Relaxed surfaces of AgGaO2 (R-3m)

Miller indices refer to the conventional cell with roughly a = 3.0 Å, c = 18.5 Å. A slab's termination, or an adsorbate's site, needn't be the most stable one. Unless it was free, the lattice is the bulk crystal's, which may come from another functional.

A (01-12) slab (3 Ag, 3 Ga and 6 O atoms), relaxed in r2SCAN:
12
Lattice="2.9838 0 0 0 6.4433 0 0 0 20.5037" pbc="T T F"
O 0 3.079 7.256
Ag 0 5.127 7.737
Ga 1.492 2.076 7.861
O 0 0.743 8.234
O 1.492 2.347 9.786
Ga 0 1.149 10.252
Ag 1.492 4.371 10.252
O 1.492 6.395 10.718
O 0 1.555 12.269
Ga 1.492 0.222 12.642
Ag 0 3.614 12.767
O 0 5.662 13.248

A (01-12) slab with H added as an adsorbate (6 Ag, 6 Ga, 1 H and 12 O atoms), relaxed in r2SCAN with the first 14 atoms held:
25
Lattice="5.9675 0 0 0 6.4433 0 0 0 20.5037" pbc="T T F"
O 0 3.079 6.006
O 2.984 3.079 6.006
Ag 0 5.127 6.487
Ag 2.984 5.127 6.487
Ga 1.492 2.076 6.611
Ga 4.476 2.076 6.611
O 0 0.743 6.984
O 2.984 0.743 6.984
O 1.492 2.347 8.536
O 4.476 2.347 8.536
Ga 0 1.149 9.002
Ga 2.984 1.149 9.002
Ag 1.492 4.371 9.002
Ag 4.476 4.371 9.002
O 1.49 6.41 9.573
O 4.477 6.41 9.573
O 2.984 1.733 10.989
O 0 1.567 11.08
Ag 0.002 3.708 11.427
Ga 1.555 0.447 11.452
Ga 4.412 0.447 11.452
Ag 2.986 3.831 11.541
O 2.983 5.903 12.201
O 5.966 5.802 12.291
H 5.964 5.714 13.255

A (01-12) slab with H added as an adsorbate (6 Ag, 6 Ga, 1 H and 12 O atoms), relaxed in r2SCAN with the first 14 atoms held:
25
Lattice="5.9675 0 0 0 6.4433 0 0 0 20.5037" pbc="T T F"
O 0 3.079 6.006
O 2.984 3.079 6.006
Ag 0 5.127 6.487
Ag 2.984 5.127 6.487
Ga 1.492 2.076 6.611
Ga 4.476 2.076 6.611
O 0 0.743 6.984
O 2.984 0.743 6.984
O 1.492 2.347 8.536
O 4.476 2.347 8.536
Ga 0 1.149 9.002
Ga 2.984 1.149 9.002
Ag 1.492 4.371 9.002
Ag 4.476 4.371 9.002
O 1.45 6.434 9.591
O 4.478 6.428 9.596
O 0.228 1.991 10.931
O 3.025 1.523 11.131
H 5.356 1.915 11.409
Ga 1.408 0.406 11.501
Ga 4.167 6.437 11.51
Ag 2.984 3.602 11.577
Ag 0.099 4.127 11.578
O 2.68 5.615 12.188
O 5.801 6.188 12.287

A (01-12) slab with H added as an adsorbate (6 Ag, 6 Ga, 1 H and 12 O atoms, net moment 0.1 μB), relaxed in r2SCAN with the first 14 atoms held:
25
Lattice="5.9675 0 0 0 6.4433 0 0 0 20.5037" pbc="T T F"
O 0 3.079 6.006
O 2.984 3.079 6.006
Ag 0 5.127 6.487
Ag 2.984 5.127 6.487
Ga 1.492 2.076 6.611
Ga 4.476 2.076 6.611
O 0 0.743 6.984
O 2.984 0.743 6.984
O 1.492 2.347 8.536
O 4.476 2.347 8.536
Ga 0 1.149 9.002
Ga 2.984 1.149 9.002
Ag 1.492 4.371 9.002
Ag 4.476 4.371 9.002
O 1.492 6.388 9.456
O 4.476 6.393 9.482
O 0.02 1.564 11.001
O 2.966 1.564 11.002
Ga 4.477 0.235 11.406
Ga 1.493 0.258 11.385
Ag 0.04 3.619 11.593
Ag 2.948 3.619 11.595
O 0.02 5.695 12.001
O 2.966 5.695 12.002
H 4.478 3.356 12.464
